Relaxed crystal structures

BaSiBi (P63/mmc), relaxed in r2SCAN:
{"group": "P6_3/mmc", "cell": {"a": 4.933, "c": 19.433}, "sites": [["Ba", "2a", 0, 0, 0], ["Ba", "2b", 0, 0, 0.25], ["Si", "4f", "1/3", "2/3", 0.1253], ["Bi", "4f", "1/3", "2/3", 0.6247]]}

BaSiBi (C2/m), relaxed in r2SCAN:
{"group": "C2/m", "cell": {"a": 13.162, "b": 4.324, "c": 8.972, "beta": 127.24}, "sites": [["Ba", "4i", 0.764, 0, 0.2395], ["Si", "4i", 0.0545, 0, 0.9328], ["Bi", "4i", 0.4781, 0, 0.6938]]}

BaSiBi (Cmcm), relaxed in r2SCAN:
{"group": "Cmcm", "cell": {"a": 4.73, "b": 20.816, "c": 4.097}, "sites": [["Ba", "4c", 0, 0.1031, 0.25], ["Si", "4c", 0, 0.4699, 0.25], ["Bi", "4c", 0, 0.7381, 0.25]]}

BaBi (P63/mmc), relaxed in r2SCAN:
{"group": "P6_3/mmc", "cell": {"a": 5.577, "c": 13.542}, "sites": [["Ba", "2a", 0, 0, 0], ["Ba", "2c", "1/3", "2/3", 0.25], ["Bi", "4f", "1/3", "2/3", 0.6343]]}

BaSiBi (P1), relaxed in r2SCAN:
{"group": "P1", "cell": {"a": 5.632, "b": 5.597, "c": 33.117, "alpha": 86.01, "beta": 88.74, "gamma": 119.32}, "sites": [["Si", "1a", 0.538, 0.769, 0], ["Si", "1a", 0.7928, 0.5845, 0.0323], ["Si", "1a", 0.2562, 0.7884, 0.0538], ["Si", "1a", 0.4719, 0.2289, 0.0796], ["Si", "1a", 0.2302, 0.4476, 0.1044], ["Si", "1a", 0.7616, 0.1995, 0.1284], ["Si", "1a", 0.5265, 0.7209, 0.153], ["Si", "1a", 0.7479, 0.4839, 0.1761], ["Bi", "1a", 0.2113, 0.8517, 0.2047], ["Ba", "1a", 0.4594, 0.4216, 0.2629], ["Bi", "1a", 0.1001, 0.7195, 0.3067], ["Ba", "1a", 0.7467, 1.0199, 0.3627], ["Bi", "1a", 0.3877, 0.32, 0.4165], ["Ba", "1a", 0.0318, 0.6235, 0.4631], ["Bi", "1a", 0.346, 0.259, 0.5113], ["Ba", "1a", 0.6585, 0.8921, 0.5652], ["Bi", "1a", 0.971, 0.5246, 0.6194], ["Ba", "1a", 0.2852, 0.1612, 0.6672], ["Bi", "1a", 0.9296, 0.4655, 0.7141], ["Ba", "1a", 0.5711, 0.7653, 0.7676], ["Bi", "1a", 0.2135, 0.0594, 0.8297], ["Ba", "1a", 0.8621, 0.3739, 0.8621], ["Ba", "1a", 0.1821, 0.9836, 0.9486], ["Bi", "1a", 0.8453, 0.3017, 0.9739]]}

BaSiBi (P1), relaxed in r2SCAN:
{"group": "P1", "cell": {"a": 5.592, "b": 5.414, "c": 33.794, "alpha": 88.03, "beta": 93.29, "gamma": 119.69}, "sites": [["Si", "1a", 0.538, 0.769, 0], ["Si", "1a", 0.7061, 0.4401, 0.018], ["Si", "1a", 0.1718, 0.6577, 0.0429], ["Si", "1a", 0.4226, 0.1343, 0.0684], ["Si", "1a", 0.1871, 0.352, 0.0936], ["Si", "1a", 0.7375, 0.1181, 0.1171], ["Si", "1a", 0.508, 0.6496, 0.1432], ["Si", "1a", 0.7331, 0.4014, 0.1681], ["Bi", "1a", 0.2566, 0.8114, 0.1952], ["Ba", "1a", 0.5664, 0.4553, 0.2573], ["Bi", "1a", 0.9252, 0.1224, 0.311], ["Ba", "1a", 0.2826, 0.7911, 0.3573], ["Bi", "1a", -0.0404, 0.1166, 0.404], ["Ba", "1a", 0.6366, 0.4413, 0.4589], ["Bi", "1a", 0.3139, 0.7658, 0.5133], ["Ba", "1a", -0.0106, 0.0912, 0.5603], ["Bi", "1a", 0.3445, 0.7613, 0.6065], ["Ba", "1a", 0.7024, 0.431, 0.6617], ["Bi", "1a", 0.0603, 0.101, 0.716], ["Ba", "1a", 0.4155, 0.7711, 0.7631], ["Bi", "1a", 0.0906, 0.0968, 0.8092], ["Ba", "1a", 0.7672, 0.4207, 0.8646], ["Bi", "1a", 0.4409, 0.743, 0.9181], ["Ba", "1a", 0.1294, 0.0751, 0.9662]]}

BaSiBi (P1), relaxed in r2SCAN:
{"group": "P1", "cell": {"a": 5.596, "b": 5.579, "c": 28.333, "alpha": 89.76, "beta": 84.7, "gamma": 119.3}, "sites": [["Si", "1a", 0.57, 0.82, 0.002], ["Si", "1a", 0.7254, 0.5009, 0.0226], ["Si", "1a", 0.1644, 0.7155, 0.0533], ["Si", "1a", 0.3868, 0.179, 0.0826], ["Si", "1a", 0.1205, 0.3813, 0.1109], ["Si", "1a", 0.6504, 0.175, 0.1428], ["Bi", "1a", 0.3459, 0.6763, 0.1862], ["Si", "1a", 0.7142, 0.4874, 0.202], ["Ba", "1a", 0.9871, 0.0479, 0.2479], ["Bi", "1a", 0.6098, 0.3544, 0.2996], ["Ba", "1a", 0.2343, 0.6681, 0.3651], ["Bi", "1a", 0.8605, 0.9822, 0.4277], ["Ba", "1a", 0.4902, 0.298, 0.4841], ["Bi", "1a", 0.7906, 0.9462, 0.5389], ["Ba", "1a", 0.0847, 0.5906, 0.6038], ["Bi", "1a", 0.3804, 0.2356, 0.6667], ["Ba", "1a", 0.6798, 0.8832, 0.7233], ["Bi", "1a", 0.311, 0.1999, 0.7777], ["Ba", "1a", 0.9333, 0.5105, 0.843], ["Bi", "1a", 0.5556, 0.8221, 0.9047], ["Ba", "1a", 0.2008, 0.1474, 0.9617]]}

BaSiBi (P1), relaxed in r2SCAN:
{"group": "P1", "cell": {"a": 5.546, "b": 5.5, "c": 110.291, "alpha": 89.35, "beta": 91.07, "gamma": 119.9}, "sites": [["Si", "1a", 0.608, 0.874, 0], ["Si", "1a", 0.7727, 0.5556, 0.0057], ["Si", "1a", 0.235, 0.7754, 0.0133], ["Si", "1a", 0.4755, 0.2494, 0.021], ["Si", "1a", 0.2411, 0.473, 0.0287], ["Si", "1a", 0.7813, 0.2445, 0.0362], ["Si", "1a", 0.5509, 0.7807, 0.0438], ["Si", "1a", 0.7862, 0.5496, 0.0514], ["Si", "1a", 0.2513, 0.7799, 0.059], ["Si", "1a", 0.4871, 0.2434, 0.0666], ["Si", "1a", 0.256, 0.4729, 0.0742], ["Si", "1a", 0.7964, 0.2419, 0.0818], ["Si", "1a", 0.5659, 0.7774, 0.0894], ["Si", "1a", 0.8023, 0.5473, 0.0971], ["Si", "1a", 0.2671, 0.7775, 0.1046], ["Si", "1a", 0.5031, 0.2411, 0.1123], ["Si", "1a", 0.2721, 0.4705, 0.1199], ["Si", "1a", 0.8125, 0.2392, 0.1274], ["Si", "1a", 0.582, 0.7749, 0.1351], ["Si", "1a", 0.8179, 0.5442, 0.1427], ["Si", "1a", 0.2828, 0.7757, 0.1502], ["Si", "1a", 0.5195, 0.2387, 0.1579], ["Si", "1a", 0.2877, 0.4686, 0.1655], ["Si", "1a", 0.8305, 0.2316, 0.1729], ["Si", "1a", 0.6022, 0.7646, 0.1806], ["Si", "1a", 0.8183, 0.5177, 0.1884], ["Bi", "1a", 0.3335, 0.9243, 0.1965], ["Ba", "1a", 0.6124, 0.5535, 0.2155], ["Bi", "1a", 0.2852, 0.8869, 0.2315], ["Ba", "1a", 0.9512, 0.2188, 0.2466], ["Bi", "1a", 0.2887, 0.8861, 0.2606], ["Ba", "1a", 0.6304, 0.5528, 0.2774], ["Bi", "1a", 0.9707, 0.2199, 0.2943], ["Ba", "1a", 0.3106, 0.8873, 0.3084], ["Bi", "1a", -0.0195, 0.2185, 0.3228], ["Ba", "1a", 0.651, 0.5494, 0.3393], ["Bi", "1a", 0.3217, 0.8803, 0.3561], ["Ba", "1a", -0.0086, 0.2114, 0.3703], ["Bi", "1a", 0.3314, 0.8787, 0.3846], ["Ba", "1a", 0.6723, 0.5458, 0.4013], ["Bi", "1a", 0.0132, 0.213, 0.418], ["Ba", "1a", 0.3532, 0.8803, 0.4322], ["Bi", "1a", 0.023, 0.2114, 0.4465], ["Ba", "1a", 0.6936, 0.5423, 0.4632], ["Bi", "1a", 0.3641, 0.8733, 0.4799], ["Ba", "1a", 0.034, 0.2044, 0.4942], ["Bi", "1a", 0.3739, 0.8717, 0.5084], ["Ba", "1a", 0.7148, 0.539, 0.5251], ["Bi", "1a", 0.0557, 0.2062, 0.5418], ["Ba", "1a", 0.3957, 0.8735, 0.5561], ["Bi", "1a", 0.0655, 0.2047, 0.5703], ["Ba", "1a", 0.7361, 0.5357, 0.587], ["Bi", "1a", 0.4066, 0.8667, 0.6038], ["Ba", "1a", 0.0765, 0.1979, 0.618], ["Bi", "1a", 0.4165, 0.8653, 0.6322], ["Ba", "1a", 0.7574, 0.5326, 0.649], ["Bi", "1a", 0.0983, 0.1999, 0.6657], ["Ba", "1a", 0.4383, 0.8672, 0.6799], ["Bi", "1a", 0.1081, 0.1984, 0.6942], ["Ba", "1a", 0.7787, 0.5295, 0.7109], ["Bi", "1a", 0.4492, 0.8605, 0.7276], ["Ba", "1a", 0.1191, 0.1917, 0.7418], ["Bi", "1a", 0.4591, 0.8589, 0.7561], ["Ba", "1a", 0.8, 0.5262, 0.7728], ["Bi", "1a", 0.1409, 0.1935, 0.7895], ["Ba", "1a", 0.4809, 0.8608, 0.8038], ["Bi", "1a", 0.1507, 0.1919, 0.818], ["Ba", "1a", 0.8213, 0.5229, 0.8347], ["Bi", "1a", 0.4919, 0.8538, 0.8514], ["Ba", "1a", 0.1617, 0.1849, 0.8657], ["Bi", "1a", 0.5017, 0.8522, 0.8799], ["Ba", "1a", 0.8426, 0.5194, 0.8966], ["Bi", "1a", 0.1835, 0.1865, 0.9133], ["Ba", "1a", 0.5236, 0.8539, 0.9276], ["Bi", "1a", 0.1936, 0.1853, 0.9417], ["Ba", "1a", 0.8624, 0.5146, 0.9586], ["Bi", "1a", 0.5294, 0.8428, 0.975], ["Ba", "1a", 0.2132, 0.1803, 0.9896]]}

BaSiBi (P-1), relaxed in r2SCAN:
{"group": "P-1", "cell": {"a": 5.305, "b": 5.063, "c": 32.057, "alpha": 87.66, "beta": 88.45, "gamma": 92.08}, "sites": [["Si", "2i", 0.126, 0.1125, 0.0229], ["Si", "2i", 0.6173, 0.6238, 0.0228], ["Si", "2i", 0.3176, 0.8046, 0.0659], ["Si", "2i", 0.9061, 0.4031, 0.064], ["Bi", "2i", 0.6054, 0.1059, 0.1238], ["Ba", "2i", 0.0949, 0.6019, 0.1542], ["Ba", "2i", 0.5709, 0.0811, 0.2483], ["Bi", "2i", 0.102, 0.5663, 0.2616], ["Bi", "2i", 0.4273, 0.5542, 0.339], ["Ba", "2i", 0.9485, 0.041, 0.3505], ["Ba", "2i", 0.314, 0.5204, 0.4506], ["Bi", "2i", 0.8377, 0.0079, 0.461]]}

BaSiBi (P1), relaxed in r2SCAN:
{"group": "P1", "cell": {"a": 5.474, "b": 5.475, "c": 33.258, "alpha": 84.66, "beta": 95.21, "gamma": 119.05}, "sites": [["Si", "1a", 0.608, 0.866, 0], ["Si", "1a", 0.7815, 0.5396, 0.0185], ["Si", "1a", 0.2483, 0.7546, 0.0447], ["Si", "1a", 0.4969, 0.2188, 0.0698], ["Si", "1a", 0.2756, 0.4396, 0.0961], ["Si", "1a", 0.8106, 0.1903, 0.1213], ["Si", "1a", 0.595, 0.7228, 0.1475], ["Si", "1a", 0.9207, 0.5486, 0.166], ["Ba", "1a", 0.2471, 0.142, 0.2007], ["Bi", "1a", 0.9233, 0.4451, 0.2495], ["Ba", "1a", 0.6099, 0.7621, 0.3047], ["Bi", "1a", 0.2967, 0.077, 0.3613], ["Ba", "1a", 0.9785, 0.3938, 0.4085], ["Bi", "1a", 0.3313, 0.0398, 0.4564], ["Ba", "1a", 0.6858, 0.6845, 0.5115], ["Bi", "1a", 0.3951, 1.0015, 0.5903], ["Bi", "1a", 0.0424, 0.3224, 0.5756], ["Ba", "1a", 0.7517, 0.6392, 0.6545], ["Bi", "1a", 0.1062, 0.2839, 0.7095], ["Ba", "1a", 0.4592, 0.9301, 0.7574], ["Bi", "1a", 0.1414, 0.2474, 0.8047], ["Ba", "1a", 0.8252, 0.5591, 0.8613], ["Bi", "1a", 0.5065, 0.8708, 0.9165], ["Ba", "1a", 0.2022, 0.1936, 0.9653]]}

SiBi (P63/mmc), relaxed in r2SCAN:
{"group": "P6_3/mmc", "cell": {"a": 4.134, "c": 17.199}, "sites": [["Si", "4f", "1/3", "2/3", 0.1821], ["Bi", "4f", "1/3", "2/3", 0.6086]]}

BaSiBi (C2/m), relaxed in r2SCAN:
{"group": "C2/m", "cell": {"a": 10.99, "b": 9.547, "c": 31.166, "beta": 90.96}, "sites": [["Ba", "4i", 0.0287, 0, 0.2536], ["Ba", "4i", 0.2091, 0, 0.1538], ["Ba", "4i", 0.2074, 0, 0.6328], ["Ba", "4i", 0.2804, 0, 0.3656], ["Ba", "4i", 0.2913, 0, 0.8463], ["Ba", "4i", 0.4708, 0, 0.7463], ["Ba", "8j", 0.0893, 0.25, 0.9487], ["Si", "4i", 0.3647, 0, 0.4741], ["Si", "4i", 0.4301, 0, 0.547], ["Si", "8j", 0.0317, 0.1315, 0.5366], ["Si", "8j", 0.1056, 0.2718, 0.4241], ["Si", "8j", 0.2129, 0.2704, 0.5351], ["Bi", "4i", 0.1701, 0, 0.0394], ["Bi", "4i", 0.3298, 0, 0.9607], ["Bi", "8j", 0.0312, 0.2535, 0.3412], ["Bi", "8j", 0.0519, 0.2498, 0.8349], ["Bi", "8j", 0.2126, 0.2495, 0.7532]]}
